Relaxed surfaces of Y7CaBi2Se6 (Fm-3m)

Miller indices refer to the conventional cell with roughly a = 11.8 Å. A slab's termination, or an adsorbate's site, needn't be the most stable one. Unless it was free, the lattice is the bulk crystal's, which may come from another functional.

A (100) slab (4 Bi, 2 Ca, 12 Se and 14 Y atoms), relaxed in r2SCAN+rVV10 with the first 16 atoms held:
32
Lattice="8.3731 0 0 0 8.3731 0 0 0 24.1976" pbc="T T F"
Se 0 0 10.594
Bi 4.187 0 10.61
Y 2.093 2.093 10.61
Y 6.28 2.093 10.61
Bi 0 4.187 10.61
Se 4.187 4.187 10.627
Y 2.093 6.28 10.61
Y 6.28 6.28 10.61
Ca 0 0 13.571
Y 4.187 0 13.571
Se 2.105 2.105 13.571
Se 6.268 2.105 13.571
Y 0 4.187 13.571
Y 4.187 4.187 13.571
Se 2.105 6.268 13.571
Se 6.268 6.268 13.571
Se 2.067 2.067 7.535
Se 6.306 2.067 7.535
Se 2.067 6.306 7.535
Se 6.306 6.306 7.535
Y 4.187 0 7.717
Y 0 4.187 7.717
Ca 4.187 4.187 7.798
Y 0 0 7.875
Y 2.104 2.104 16.311
Y 6.269 2.104 16.311
Y 2.104 6.269 16.311
Y 6.269 6.269 16.311
Se 0 0 16.458
Se 4.187 4.187 16.461
Bi 4.187 0 17.064
Bi 0 4.187 17.064
